Relaxed structures: La3Pt7Ag2

In La3Pt7Ag2, one Ag atom in 6 was replaced by Cd or Au. All runs used one cell of 36 atoms, in which the atoms and the lattice relaxed.

La3Pt7Ag2 (C2/m), relaxed in r2SCAN:
{"group": "C2/m", "cell": {"a": 9.568, "b": 5.525, "c": 9.509, "beta": 109.63}, "sites": [["Ag", "4i", 0.1664, 0.5, 0.9994], ["La", "2a", 0, 0, 0], ["La", "4i", 0.139, 0, 0.4169], ["Pt", "2d", 0, 0.5, 0.5], ["Pt", "4i", 0.0867, 0.5, 0.2548], ["Pt", "8j", 0.1658, 0.2474, 0.7454]]}

La3Pt7Ag2 (C2/m), relaxed in PBEsol:
{"group": "C2/m", "cell": {"a": 9.482, "b": 5.476, "c": 9.421, "beta": 109.64}, "sites": [["Ag", "4i", 0.1663, 0.5, 0.9993], ["La", "2a", 0, 0, 0], ["La", "4i", 0.1393, 0, 0.4177], ["Pt", "2d", 0, 0.5, 0.5], ["Pt", "4i", 0.0867, 0.5, 0.2549], ["Pt", "8j", 0.1658, 0.2475, 0.7453]]}

Cd substituting for Ag in La3Pt7Ag2 (C2/m), 1 in 6, relaxed in r2SCAN:
36
Lattice="0 -3.2015 8.9449 8.3094 -4.7986 0.0013 8.3094 4.7986 -0.0013" pbc="T T T"
La 8.186 -4.696 0.038
Ag 8.285 -1.58 0
Ag 13.873 -1.58 0
La 5.663 0.102 0.037
Ag 2.77 1.492 0.001
Cd 11.079 3.176 0.01
Pt 4.177 -2.4 2.318
Pt 6.915 -2.419 2.257
Pt 9.708 -2.402 2.254
Pt 12.451 -2.402 2.254
Pt 2.77 0.017 2.306
Pt 8.297 0.019 2.266
Pt 13.862 0.019 2.266
Pt 6.934 2.38 2.255
Pt 9.673 2.398 2.317
La 11.079 0.006 3.694
La 8.304 -4.804 3.753
La 5.545 -0.006 3.752
Pt 2.77 -1.578 4.502
Pt 8.295 -1.613 4.454
Pt 13.864 -1.613 4.454
La 5.519 -3.212 5.23
La 11.079 -3.182 5.192
La 8.33 1.587 5.229
Pt 9.705 -0.802 6.633
Pt 12.453 -0.802 6.633
Pt 6.946 -5.613 6.665
Pt 9.691 -5.578 6.699
Pt 2.77 -3.221 6.659
Pt 8.301 -3.215 6.664
Pt 13.857 -3.215 6.664
Pt 4.159 -0.78 6.698
Pt 6.903 -0.814 6.664
La 11.079 -3.393 8.903
Ag 8.398 -1.55 8.936
Ag 13.76 -1.55 8.936

Cd substituting for Ag in La3Pt7Ag2 (C2/m), 1 in 6, relaxed in PBEsol:
36
Lattice="0 -3.1714 8.8676 8.2327 -4.7542 0.0011 8.2327 4.7542 -0.0011" pbc="T T T"
La 8.122 -4.672 0.019
Ag 8.218 -1.573 0.002
Ag 13.736 -1.573 0.002
La 5.599 0.082 0.018
Ag 2.744 1.501 -0.001
Cd 10.977 3.154 0.01
Pt 6.848 -2.391 2.241
Pt 9.618 -2.382 2.242
Pt 12.336 -2.382 2.242
Pt 8.226 0.017 2.247
Pt 13.728 0.017 2.247
Pt 6.873 2.363 2.24
Pt 4.135 -2.383 2.293
Pt 2.744 0.018 2.283
Pt 9.586 2.371 2.292
La 8.228 -4.756 3.717
La 5.493 -0.002 3.716
La 10.977 0 3.682
Pt 8.22 -1.595 4.419
Pt 13.734 -1.595 4.419
Pt 2.744 -1.568 4.457
La 5.475 -3.176 5.171
La 10.977 -3.162 5.152
La 8.246 1.578 5.17
Pt 6.878 -5.552 6.61
Pt 9.597 -5.533 6.634
Pt 2.744 -3.188 6.601
Pt 8.228 -3.185 6.609
Pt 13.726 -3.185 6.609
Pt 4.124 -0.778 6.633
Pt 6.844 -0.797 6.609
Pt 9.615 -0.792 6.58
Pt 12.339 -0.792 6.58
La 10.977 -3.328 8.85
Ag 8.304 -1.545 8.859
Ag 13.649 -1.545 8.859

Au substituting for Ag in La3Pt7Ag2 (C2/m), 1 in 6, relaxed in r2SCAN:
36
Lattice="0 -3.1905 8.9651 8.2875 -4.784 0.0006 8.2875 4.784 -0.0006" pbc="T T T"
Ag 8.299 -1.602 0.008
Ag 13.801 -1.602 0.008
La 11.05 0.09 0.03
Pt 4.159 -2.406 2.253
Pt 6.893 -2.394 2.303
Pt 9.684 -2.396 2.3
Pt 12.416 -2.396 2.3
Pt 2.763 0.024 2.266
Pt 8.29 0.015 2.298
Pt 13.81 0.015 2.298
Pt 6.92 2.39 2.303
Pt 9.654 2.378 2.252
La 8.296 -4.784 3.729
La 5.516 0 3.728
La 11.05 0.001 3.765
Pt 2.763 -1.612 4.465
Pt 8.298 -1.588 4.493
Pt 13.802 -1.588 4.493
La 5.539 -3.187 5.219
La 11.05 -3.2 5.24
La 8.274 1.597 5.219
Pt 6.921 -5.57 6.681
Pt 9.649 -5.581 6.66
Pt 2.763 -3.198 6.676
Pt 8.29 -3.212 6.678
Pt 13.81 -3.212 6.678
Pt 4.163 -0.797 6.66
Pt 6.892 -0.786 6.68
Pt 9.675 -0.795 6.696
Pt 12.425 -0.795 6.696
Ag 11.05 -6.307 8.956
Au 2.763 -4.766 8.958
La 5.47 -3.235 8.952
Ag 8.223 -1.634 8.963
Ag 13.877 -1.634 8.963
La 8.343 1.549 8.952

Au substituting for Ag in La3Pt7Ag2 (C2/m), 1 in 6, relaxed in PBEsol:
36
Lattice="0 -3.1622 8.8796 8.2137 -4.7407 0.0009 8.2137 4.7407 -0.0009" pbc="T T T"
Ag 8.22 -1.584 0.008
Ag 13.684 -1.584 0.008
La 10.952 0.062 0.012
Pt 4.123 -2.381 2.24
Pt 2.738 0.022 2.249
Pt 9.566 2.359 2.24
Pt 6.833 -2.376 2.277
Pt 9.597 -2.374 2.273
Pt 12.306 -2.374 2.273
Pt 8.214 0.014 2.273
Pt 13.689 0.014 2.273
Pt 6.857 2.365 2.276
La 8.219 -4.742 3.706
La 5.47 -0.002 3.705
La 10.952 0.003 3.725
Pt 2.738 -1.592 4.428
Pt 8.221 -1.576 4.447
Pt 13.682 -1.576 4.447
La 5.484 -3.161 5.167
La 10.952 -3.166 5.175
La 8.206 1.58 5.166
Pt 6.861 -5.524 6.616
Pt 9.567 -5.526 6.604
Pt 2.738 -3.17 6.614
Pt 8.214 -3.182 6.614
Pt 13.69 -3.182 6.614
Pt 4.123 -0.785 6.603
Pt 6.828 -0.784 6.615
Pt 9.59 -0.788 6.628
Pt 12.313 -0.788 6.628
Ag 10.952 -6.271 8.872
Au 2.738 -4.731 8.876
La 5.434 -3.193 8.875
Ag 8.167 -1.609 8.876
Ag 13.736 -1.609 8.876
La 8.256 1.548 8.874
